Relaxed crystal structures

C5N4 (R3c), relaxed in r2SCAN+rVV10:
{"group": "R3c", "cell": {"a": 8.705, "c": 11.346}, "sites": [["C", "6a", 0, 0, 0], ["C", "6a", 0, 0, 0.1305], ["C", "18b", 0.0159, 0.1681, 0.1735], ["N", "6a", 0, 0, 0.3988], ["N", "18b", 0.0338, 0.3969, 0.8724]]}

C3H (R-3m), relaxed in r2SCAN+rVV10:
{"group": "R-3m", "cell": {"a": 2.517, "c": 26.357}, "sites": [["C", "6c", 0, 0, 0.343], ["C", "6c", 0, 0, 0.4018], ["C", "6c", 0, 0, 0.0869], ["H", "6c", 0, 0, 0.1288]]}

MgB2C2 (Pbcn), relaxed in r2SCAN+rVV10:
{"group": "Pbcn", "cell": {"a": 7.343, "b": 5.418, "c": 4.739}, "sites": [["Mg", "4c", 0, 0.1671, 0.25], ["C", "8d", 0.2345, 0.1259, 0.5806], ["B", "8d", 0.2458, 0.123, 0.913]]}

CaC2 (C2/c), relaxed in r2SCAN+rVV10:
{"group": "C2/c", "cell": {"a": 6.562, "b": 4.148, "c": 7.279, "beta": 106.27}, "sites": [["Ca", "4e", 0, 0.1756, 0.25], ["C", "8f", 0.2846, 0.1395, 0.0589]]}

Ca2C3 (C2/m), relaxed in r2SCAN+rVV10:
{"group": "C2/m", "cell": {"a": 5.366, "b": 5.259, "c": 6.528, "beta": 128.42}, "sites": [["Ca", "4i", 0.5949, 0, 0.2821], ["C", "2a", 0, 0, 0], ["C", "4i", 0.0386, 0, 0.222]]}

BCN (Cm), relaxed in r2SCAN+rVV10:
{"group": "Cm", "cell": {"a": 19.621, "b": 2.482, "c": 10.843, "beta": 95.72}, "sites": [["C", "2a", 0, 0, 0], ["C", "2a", 0.5327, 0, 0.9803], ["C", "2a", 0.5994, 0, 0.9392], ["C", "2a", 0.1324, 0, 0.9191], ["C", "2a", 0.1989, 0, 0.8774], ["C", "2a", 0.7317, 0, 0.8567], ["C", "2a", 0.7981, 0, 0.8139], ["C", "2a", 0.3308, 0, 0.7927], ["C", "2a", 0.3971, 0, 0.7476], ["C", "2a", 0.9295, 0, 0.7253], ["B", "2a", 0.9996, 0, 0.6731], ["N", "2a", 0.533, 0, 0.6482], ["B", "2a", 0.5991, 0, 0.6011], ["N", "2a", 0.1326, 0, 0.5776], ["B", "2a", 0.1995, 0, 0.5331], ["N", "2a", 0.7331, 0, 0.5107], ["B", "2a", 0.8001, 0, 0.4669], ["N", "2a", 0.3335, 0, 0.4439], ["B", "2a", 0.4005, 0, 0.4007], ["N", "2a", 0.9341, 0, 0.3777], ["B", "2a", 0.0009, 0, 0.3335], ["N", "2a", 0.5344, 0, 0.3102], ["B", "2a", 0.6015, 0, 0.2669], ["N", "2a", 0.1353, 0, 0.245], ["B", "2a", 0.2022, 0, 0.2015], ["N", "2a", 0.7361, 0, 0.1797], ["B", "2a", 0.8025, 0, 0.135], ["N", "2a", 0.3366, 0, 0.1125], ["B", "2a", 0.4021, 0, 0.0661], ["N", "2a", 0.9363, 0, 0.0438]]}

C13H2 (P-1), relaxed in r2SCAN+rVV10:
{"group": "P-1", "cell": {"a": 7.18, "b": 4.266, "c": 9.241, "alpha": 85.86, "beta": 79.77, "gamma": 70.82}, "sites": [["C", "2i", -0.0005, 0.1665, -0.0001], ["C", "2i", 0.0692, 0.3157, 0.8681], ["C", "2i", 0.07, 0.6486, 0.8682], ["C", "2i", 0.1361, 0.1329, 0.7363], ["C", "2i", 0.1365, 0.799, 0.7364], ["C", "2i", 0.2009, 0.2851, 0.604], ["C", "2i", 0.201, 0.6168, 0.604], ["C", "2i", 0.2649, 0.1033, 0.4709], ["C", "2i", 0.2649, 0.7696, 0.471], ["C", "2i", 0.3281, 0.2543, 0.3386], ["C", "2i", 0.328, 0.5899, 0.3387], ["C", "2i", 0.3896, 0.0681, 0.2087], ["C", "2i", 0.3894, 0.7486, 0.2088], ["H", "2i", 0.4374, 0.1778, 0.1056], ["H", "2i", 0.4369, 0.6172, 0.1062]]}

CaB2C2 (P4/mbm), relaxed in r2SCAN+rVV10:
{"group": "P4/mbm", "cell": {"a": 5.339, "c": 3.71}, "sites": [["Ca", "2a", 0, 0, 0], ["B", "4h", 0.3611, 0.8611, 0.5], ["C", "4h", 0.1597, 0.6597, 0.5]]}

CaB2C2 (Cmce), relaxed in r2SCAN+rVV10:
{"group": "Cmce", "cell": {"a": 10.908, "b": 9.46, "c": 8.666}, "sites": [["Ca", "8d", 0.1624, 0, 0], ["Ca", "8f", 0, 0.1955, 0.4848], ["B", "8e", 0.25, 0.1023, 0.25], ["B", "8f", 0, 0.0973, 0.2124], ["B", "16g", 0.1266, 0.1518, 0.7468], ["C", "8e", 0.25, 0.4331, 0.25], ["C", "8f", 0, 0.0711, 0.7742], ["C", "16g", 0.1251, 0.183, 0.2195]]}
